Relaxed surfaces of MgTe (F-43m)

Miller indices refer to the conventional cell with roughly a = 6.3 Å. A slab's termination, or an adsorbate's site, needn't be the most stable one. Unless it was free, the lattice is the bulk crystal's, which may come from another functional.

A (110) slab (7 Mg and 7 Te atoms), relaxed in r2SCAN+rVV10:
14
Lattice="4.4942 0 0 0 6.3557 0 0 0 27.8025" pbc="T T F"
Te 2.247 1.682 6.781
Mg 0 0.354 7.491
Mg 2.247 3.053 9.179
Te 0 4.685 9.331
Te 2.247 1.54 11.56
Mg 0 6.263 11.627
Mg 2.247 3.06 13.901
Te 0 4.685 13.901
Te 2.247 1.54 16.242
Mg 0 6.263 16.176
Te 0 4.685 18.471
Mg 2.247 3.053 18.624
Mg 0 0.354 20.312
Te 2.247 1.682 21.021

A (100) slab (10 Mg and 10 Te atoms), relaxed in r2SCAN+rVV10:
20
Lattice="6.3557 0 0 0 6.3557 0 0 0 30.2093" pbc="T T F"
Te 1.753 1.74 8.562
Te 4.602 4.616 8.562
Mg 0 0 9.472
Mg 3.178 0 10.13
Mg 0 3.178 10.098
Te 4.84 1.534 11.833
Te 1.515 4.821 11.833
Mg 3.178 3.178 13.371
Mg 0 0 13.564
Te 1.665 1.589 15.105
Te 4.691 4.767 15.105
Mg 0 3.178 16.645
Mg 3.178 0 16.838
Te 4.84 1.644 18.377
Te 1.515 4.712 18.377
Mg 0 0 20.111
Mg 3.178 3.178 20.08
Mg 0 3.178 20.737
Te 1.753 1.438 21.647
Te 4.602 4.918 21.647

A (211) slab (24 Mg and 24 Te atoms), relaxed in r2SCAN+rVV10 with the first 20 atoms held:
48
Lattice="8.9883 0 0 0 11.0084 0 0 0 29.8882" pbc="T T F"
Te 0 4.587 12.349
Te 4.494 4.587 12.349
Mg 0 7.339 12.349
Mg 4.494 7.339 12.349
Te 2.247 0.917 13.647
Te 6.741 0.917 13.647
Mg 2.247 3.669 13.647
Mg 6.741 3.669 13.647
Mg 0 0 14.944
Mg 4.494 0 14.944
Te 0 8.256 14.944
Te 4.494 8.256 14.944
Te 2.247 4.587 16.241
Te 6.741 4.587 16.241
Mg 2.247 7.339 16.241
Mg 6.741 7.339 16.241
Te 0 0.917 17.539
Te 4.494 0.917 17.539
Mg 0 3.669 17.539
Mg 4.494 3.669 17.539
Te 0 8.171 6.929
Te 2.304 4.288 8.158
Te 6.685 4.288 8.158
Mg 1.85 6.854 8.439
Mg 7.139 6.854 8.439
Mg 0 9.49 9.237
Te 4.494 0.782 9.395
Mg 0 3.799 9.569
Mg 4.494 3.548 9.668
Te 0 1.031 9.902
Te 2.216 8.296 10.871
Te 6.772 8.296 10.871
Mg 2.416 0.208 10.992
Mg 6.573 0.208 10.992
Te 2.34 8.259 18.862
Te 6.649 8.259 18.862
Mg 2.239 0.052 18.999
Mg 6.749 0.052 18.999
Mg 0 7.283 19.788
Te 4.494 4.601 20.164
Te 0 4.571 20.263
Mg 4.494 7.409 20.527
Mg 2.309 3.231 21.016
Mg 6.679 3.231 21.016
Te 2.066 0.681 21.673
Te 6.923 0.681 21.673
Mg 4.494 10.537 22.291
Te 4.494 8.013 23.076

A (110) slab (10 Mg and 10 Te atoms), relaxed in r2SCAN+rVV10 with the first 4 atoms held:
20
Lattice="4.4942 0 0 0 6.3557 0 0 0 34.5437" pbc="T T F"
Mg 0 0 16.148
Te 2.247 1.589 16.148
Mg 2.247 3.178 18.395
Te 0 4.767 18.395
Te 2.247 1.745 6.723
Mg 0 0.423 7.447
Mg 2.247 3.118 9.119
Te 0 4.75 9.284
Te 2.247 1.606 11.498
Mg 0 6.328 11.581
Mg 2.247 3.139 13.825
Te 0 4.765 13.868
Te 2.247 1.587 20.676
Mg 0 6.317 20.719
Mg 2.247 3.15 22.963
Te 0 4.784 23.045
Te 2.247 1.572 25.259
Mg 0 6.296 25.425
Mg 2.247 3.601 27.097
Te 0 4.923 27.82
